Relaxed structures from a DFT study of a free-standing 1.09 nm diameter [100] nanowire of NiSi (Pnma); 40 atoms per repeat

They can include metastable forms, forms that only their symmetry keeps from distorting, and reference structures, such as a clean host or a free molecule. Many lattices were held, and may come from another functional.

A wire (20 Ni and 20 Si atoms), relaxed in PBEsol:
40
Lattice="5.1166 0 0 0 21.6 0 0 -10.8 18.7062" pbc="T F F"
Si 0.854 6.185 4.765
Ni 2.456 4.519 4.945
Ni 2.405 7.898 5.182
Ni 4.917 4.338 5.543
Ni 5.012 7.993 5.711
Si 3.616 6.184 5.852
Si 3.353 2.777 6.219
Si 3.451 9.476 6.414
Si 1.525 4.461 6.918
Si 1.577 7.976 7.248
Ni 0.058 6.161 7.548
Si 1.852 1.326 7.615
Ni 0.007 2.913 7.678
Ni 0.095 9.554 7.787
Ni 2.602 6.074 8.138
Ni 2.598 3.284 8.467
Ni 2.692 9.493 8.582
Si 4.24 1.235 8.82
Si 4.215 7.83 8.803
Si 4.241 4.64 8.981
Si 0.876 6.16 9.725
Si 0.902 2.97 9.903
Si 0.877 9.565 9.886
Ni 2.425 1.307 10.125
Ni 2.519 7.516 10.24
Ni 2.515 4.726 10.568
Ni 5.022 1.246 10.919
Ni 5.109 7.887 11.028
Si 3.265 9.474 11.092
Ni 5.058 4.638 11.158
Si 3.54 2.824 11.459
Si 3.591 6.339 11.788
Si 1.665 1.323 12.292
Si 1.763 8.023 12.487
Si 1.501 4.616 12.854
Ni 0.105 2.807 12.995
Ni 0.199 6.462 13.163
Ni 2.712 2.902 13.524
Ni 2.66 6.281 13.761
Si 4.263 4.615 13.941

A wire (20 Ni and 20 Si atoms), relaxed in r2SCAN:
40
Lattice="5.1166 0 0 0 21.6 0 0 -10.8 18.7062" pbc="T F F"
Si 0.831 6.195 4.725
Ni 2.445 4.547 4.94
Ni 2.411 7.89 5.154
Ni 4.919 4.339 5.533
Ni 5.007 8.009 5.673
Si 3.645 6.195 5.816
Si 3.356 2.791 6.187
Si 3.447 9.48 6.39
Si 1.516 4.464 6.911
Si 1.565 7.993 7.201
Si 1.913 1.316 7.561
Ni 0.046 6.184 7.559
Ni 0.012 2.885 7.671
Ni 0.077 9.544 7.787
Ni 2.59 6.087 8.13
Ni 2.602 3.28 8.439
Ni 2.677 9.472 8.55
Si 4.231 1.213 8.825
Si 4.213 7.843 8.838
Si 4.241 4.636 8.975
Si 0.875 6.164 9.731
Si 0.903 2.957 9.869
Si 0.886 9.587 9.882
Ni 2.439 1.328 10.156
Ni 2.515 7.52 10.267
Ni 2.526 4.713 10.576
Ni 5.04 1.256 10.919
Ni 5.105 7.915 11.036
Ni 5.071 4.616 11.147
Si 3.203 9.484 11.145
Si 3.551 2.807 11.505
Si 3.601 6.336 11.795
Si 1.67 1.32 12.316
Si 1.761 8.009 12.519
Si 1.472 4.605 12.89
Ni 0.109 2.791 13.033
Ni 0.198 6.461 13.174
Ni 2.705 2.91 13.552
Ni 2.671 6.253 13.766
Si 4.285 4.605 13.981
